Relaxed point defects in Nb2C (P-3m1)

Each is one defect in a periodic cell, named by the atoms that it adds and removes. Nearby atoms may have rearranged, and its site needn't be the most stable one. Unless it was free, the lattice is the bulk crystal's, which may come from another functional.

Pd in place of one Nb atom (C18Nb35Pd), relaxed in r2SCAN:
54
Lattice="-9.3998 0 0 4.6999 -8.1405 0 0 0 9.9658" pbc="T T T"
C -1.579 -8.133 0.006
C 1.579 -8.133 0.006
C 0 -5.433 0.013
C -7.828 -2.711 0.013
C -4.7 -2.728 0.006
C -1.572 -2.711 0.013
Nb -1.602 -6.323 1.246
Nb 1.602 -6.323 1.246
Nb -6.256 -3.653 1.246
Nb -3.144 -3.653 1.246
Nb -7.858 -0.878 1.246
Nb -4.7 -0.904 1.219
Nb -1.542 -0.878 1.246
Pd -4.7 -6.331 1.331
Nb 0 -3.618 1.263
Nb -3.147 -7.228 3.73
Nb 0 -7.226 3.721
Nb 3.147 -7.228 3.73
Nb -4.7 -4.538 3.73
Nb -1.566 -4.522 3.746
Nb 1.566 -4.522 3.746
Nb -6.275 -1.814 3.721
Nb -3.125 -1.814 3.721
Nb 0 -1.81 3.746
C -3.129 -5.424 4.985
C 0 -5.428 4.99
C 3.129 -5.424 4.985
C -4.7 -2.714 4.966
C -1.567 -2.713 4.99
C 1.567 -2.713 4.99
C -6.267 0 4.966
C -3.133 0 4.966
C 0 -0.005 4.985
Nb -4.7 -6.331 6.228
Nb -1.571 -6.335 6.228
Nb 1.571 -6.335 6.228
Nb -6.261 -3.62 6.228
Nb -3.139 -3.62 6.228
Nb 0 -3.618 6.24
Nb -7.832 -0.898 6.228
Nb -4.7 -0.904 6.216
Nb -1.568 -0.898 6.228
Nb -3.158 -7.222 8.747
Nb 0 -7.235 8.73
Nb 3.158 -7.222 8.747
Nb -4.7 -4.551 8.747
Nb -1.546 -4.51 8.702
Nb 1.546 -4.51 8.702
Nb -6.268 -1.81 8.73
Nb -3.132 -1.81 8.73
Nb 0 -1.833 8.702
C -3.074 -5.393 9.927
C 3.074 -5.393 9.927
C 0 -0.068 9.927
